Relaxed structures from a DFT study of Al on Ti's site in TiO2 (I41/amd)

They can include metastable forms, forms that only their symmetry keeps from distorting, and reference structures, such as a clean host or a free molecule. Many lattices were held, and may come from another functional. Learned potentials proposed many of the starting structures, and made any amorphous part.

A supercell with the defect (1 Al, 108 O and 53 Ti atoms, net moment 1 μB), relaxed in HSE06:
162
Lattice="-3.7775 7.5551 9.5809 -7.5551 3.7775 -9.5809 -13.2214 -1.8888 4.7904" pbc="T T T"
O -15.107 2.824 -6.41
O -11.334 2.843 -6.408
O -7.555 2.837 -6.405
Ti -13.224 2.831 -5.991
Ti -9.45 2.831 -5.986
Ti -5.666 2.832 -5.986
O -13.236 4.724 -5.574
O -9.44 4.725 -5.566
O -17.001 2.828 -4.012
O -13.232 2.836 -4.016
O -9.432 2.838 -4.008
O -5.668 2.833 -4.01
O -9.45 6.611 -4.011
Ti -17.022 4.716 -3.605
Ti -13.261 4.728 -3.603
Ti -9.392 4.735 -3.597
O -15.118 4.727 -3.186
O -11.333 4.697 -3.157
O -7.545 4.729 -3.18
O -16.997 0.944 -1.617
O -5.664 0.944 -1.619
O -1.891 0.932 -1.621
O -13.217 0.957 -1.615
O -9.447 0.961 -1.613
O -20.779 4.723 -1.62
O -17.005 4.723 -1.627
O -13.232 4.728 -1.616
O -9.432 4.73 -1.611
O -5.651 4.723 -1.62
O -13.218 8.475 -1.615
O -9.448 8.478 -1.613
Ti -11.333 4.676 -1.279
Ti -15.11 0.95 -1.199
Ti -7.555 0.95 -1.2
Ti -3.776 0.946 -1.2
Ti -11.333 0.977 -1.172
Ti -18.897 4.722 -1.202
Ti -15.126 4.721 -1.2
Ti -7.536 4.719 -1.202
Ti -11.334 8.484 -1.214
O -18.878 2.834 -0.781
O -15.105 2.833 -0.793
O -7.554 2.834 -0.792
O -3.767 2.835 -0.788
O -18.891 6.611 -0.781
O -15.12 6.611 -0.782
O -7.539 6.61 -0.782
O -11.332 10.375 -0.782
O -11.332 2.874 -0.694
O -11.333 6.56 -0.712
O -15.094 0.942 0.774
O -11.332 0.941 0.8
O -7.568 0.944 0.775
O -3.78 0.945 0.772
O -18.883 4.725 0.776
O -15.12 4.724 0.768
O -7.544 4.723 0.77
O -15.09 8.495 0.781
O -11.334 8.521 0.793
O -11.331 4.673 1
Al -11.329 2.743 1.224
Ti -18.838 2.836 1.195
Ti -15.026 2.834 1.191
Ti -7.634 2.835 1.194
Ti -3.806 2.839 1.193
Ti -22.658 6.624 1.189
Ti -18.883 6.611 1.195
Ti -15.111 6.603 1.194
Ti -7.545 6.6 1.195
Ti -11.33 6.73 1.233
Ti -15.109 10.391 1.194
Ti -11.331 10.441 1.204
O -16.988 2.831 1.611
O -5.669 2.834 1.614
O -13.187 2.868 1.569
O -9.474 2.869 1.569
O -20.777 6.614 1.617
O -16.995 6.614 1.613
O -13.206 6.553 1.61
O -9.458 6.552 1.61
O -13.221 10.397 1.618
O -15.079 2.832 3.149
O -11.331 2.757 3.133
O -11.332 -0.943 3.175
O -7.582 2.829 3.151
O -3.784 2.83 3.172
O -18.883 6.608 3.173
O -15.102 6.614 3.167
O -7.559 6.612 3.167
O -11.332 6.686 3.205
Ti -13.221 -0.952 3.574
Ti -9.444 -0.951 3.59
Ti -16.976 2.832 3.57
Ti -13.18 2.827 3.571
Ti -9.481 2.829 3.573
Ti -5.681 2.832 3.561
Ti -1.898 2.835 3.586
Ti -20.777 6.605 3.593
Ti -16.996 6.612 3.594
Ti -13.221 6.604 3.608
Ti -9.444 6.603 3.606
Ti -5.666 6.612 3.59
O -13.237 0.937 4.007
O -9.433 0.934 4.007
O -16.979 4.721 4.005
O -13.189 4.723 4.009
O -9.472 4.719 4.006
O -5.678 4.715 4.005
O -20.775 8.491 4.012
O -16.988 8.5 4.01
O -13.24 8.506 4.015
O -9.428 8.502 4.012
O -13.225 -0.942 5.567
O -16.997 2.834 5.562
O -13.21 2.834 5.557
O -9.465 2.831 5.555
O -5.664 2.829 5.566
O -20.798 6.603 5.573
O -16.991 6.611 5.566
O -13.237 6.611 5.571
O -9.437 6.605 5.567
O -5.666 6.603 5.564
Ti -13.241 0.964 5.979
Ti -16.989 4.714 5.982
Ti -13.225 4.724 5.988
Ti -9.45 4.711 5.986
Ti -5.675 4.71 5.979
Ti -20.774 8.494 5.989
Ti -16.991 8.5 5.991
Ti -13.227 8.513 5.992
Ti -9.443 8.502 5.986
O -15.113 0.949 6.406
O -11.34 0.94 6.399
O -18.887 4.722 6.402
O -15.109 4.716 6.403
O -11.335 4.728 6.407
O -7.555 4.714 6.403
O -3.779 4.714 6.416
O -22.667 8.506 6.408
O -18.886 8.49 6.404
O -15.111 8.528 6.417
O -11.334 8.492 6.404
O -7.554 8.502 6.401
O -16.998 4.721 7.962
O -13.224 4.723 7.964
O -9.444 4.717 7.962
Ti -15.112 4.734 8.396
Ti -11.336 4.725 8.384
Ti -7.557 4.719 8.384
O -15.112 2.833 8.799
O -18.887 6.607 8.798
O -15.109 6.629 8.801
O -11.332 6.61 8.799
O -7.554 6.606 8.799
O -15.114 4.72 10.351
O -11.33 4.721 10.357
Ti -18.889 6.607 10.772
Ti -11.332 6.613 10.774
Ti -15.104 6.654 10.775
O -17.001 6.601 11.198
O -13.218 6.6 11.197
O -9.442 6.609 11.191
